Relaxed surfaces of Hf2Ta2C3 (R-3m)

Miller indices refer to the conventional cell with roughly a = 3.2 Å, c = 30.4 Å. A slab's termination, or an adsorbate's site, needn't be the most stable one. Unless it was free, the lattice is the bulk crystal's, which may come from another functional.

A (10-17) slab (15 C, 10 Hf and 10 Ta atoms), relaxed in LDA:
35
Lattice="3.1648 0 0 -1.5824 11.9794 0 0 0 24.7717" pbc="T T F"
C -0.001 11.874 7.64
Hf -0.001 1.608 7.726
C 1.582 3.189 7.651
Ta 1.581 10.501 7.714
Hf 0 4.779 7.833
C 1.582 6.519 7.819
Ta -0.001 7.913 8.106
C -0.001 1.418 9.931
Ta -0.002 11.928 9.871
Hf 1.582 3.068 9.982
C -0.001 4.671 10.007
Hf 1.583 6.246 10.17
C 0 7.931 10.195
Ta 1.584 9.425 10.359
Ta -0.001 1.392 12.12
C 1.582 2.864 12.251
Hf 0 4.523 12.294
C 1.582 6.127 12.386
Hf 0 7.73 12.477
C 1.583 9.389 12.521
Ta 0.001 10.861 12.651
Ta 1.581 2.828 14.413
C 0 4.322 14.577
Hf 1.582 6.007 14.602
C 0.001 7.582 14.764
Hf 1.583 9.185 14.789
C 0.001 10.835 14.841
Ta 0.002 0.325 14.9
Ta 0.001 4.34 16.665
Hf 0 7.474 16.939
C 1.583 5.734 16.953
Hf 0.001 10.646 17.046
C 0.001 0.38 17.132
Ta 1.583 1.752 17.058
C 1.583 9.064 17.121

A (1 0 -1 10) slab (18 C, 12 Hf and 12 Ta atoms), relaxed in LDA:
42
Lattice="3.1648 0 0 0 13.6409 0 0 0 26.2919" pbc="T T F"
C 1.582 1.506 7.593
Ta 0 2.881 7.664
Hf 0 13.359 7.884
C 1.582 11.784 7.953
Hf 0 10.217 8.302
C 1.582 8.512 8.484
Ta 0 7.154 8.786
Ta 1.582 4.767 9.581
C 0 3.246 9.657
Hf 1.582 1.571 9.935
C 0 13.636 10.034
Hf 1.582 12.043 10.279
C 0 10.409 10.505
Ta 1.582 8.951 10.686
Ta 0 6.58 11.604
C 1.582 5.09 11.686
Hf 0 3.434 11.944
C 1.582 1.837 12.121
Hf 0 0.234 12.314
C 1.582 12.237 12.553
Ta 0 10.762 12.66
Ta 1.582 8.386 13.632
C 0 6.911 13.739
Hf 1.582 5.273 13.978
C 0 3.67 14.171
Hf 1.582 2.073 14.348
C 0 0.417 14.606
Ta 1.582 12.568 14.688
Ta 0 10.197 15.606
C 1.582 8.739 15.787
Hf 0 7.105 16.013
C 1.582 5.512 16.257
Hf 0 3.936 16.357
C 1.582 2.261 16.635
Ta 0 0.74 16.711
Ta 1.582 11.994 17.506
C 0 10.636 17.808
Hf 1.582 8.931 17.99
C 0 7.364 18.339
Hf 1.582 5.789 18.408
Ta 1.582 2.626 18.627
C 0 4.001 18.699

A (10-14) slab (12 C, 8 Hf and 8 Ta atoms), relaxed in LDA:
28
Lattice="3.1648 0 0 0 10.7685 0 0 0 25.2631" pbc="T T F"
Ta 0 3.487 7.87
C 1.582 4.786 7.931
Hf 0 6.41 8.43
C 1.582 7.952 8.689
Hf 0 9.448 9.198
C 1.582 0.343 9.531
Ta 0 1.677 10.035
Ta 1.582 4.337 10.168
C 0 5.76 10.559
Hf 1.582 7.341 10.944
C 0 8.905 11.315
Hf 1.582 10.428 11.778
C 0 1.29 12.13
Ta 1.582 2.714 12.591
Ta 0 5.264 12.672
C 1.582 6.688 13.133
Hf 0 8.319 13.485
C 1.582 9.842 13.948
Hf 0 0.637 14.319
C 1.582 2.219 14.704
Ta 0 3.641 15.095
Ta 1.582 6.301 15.228
C 0 7.635 15.732
Hf 1.582 9.299 16.065
C 0 0.026 16.574
Hf 1.582 1.569 16.833
C 0 3.193 17.332
Ta 1.582 4.491 17.393
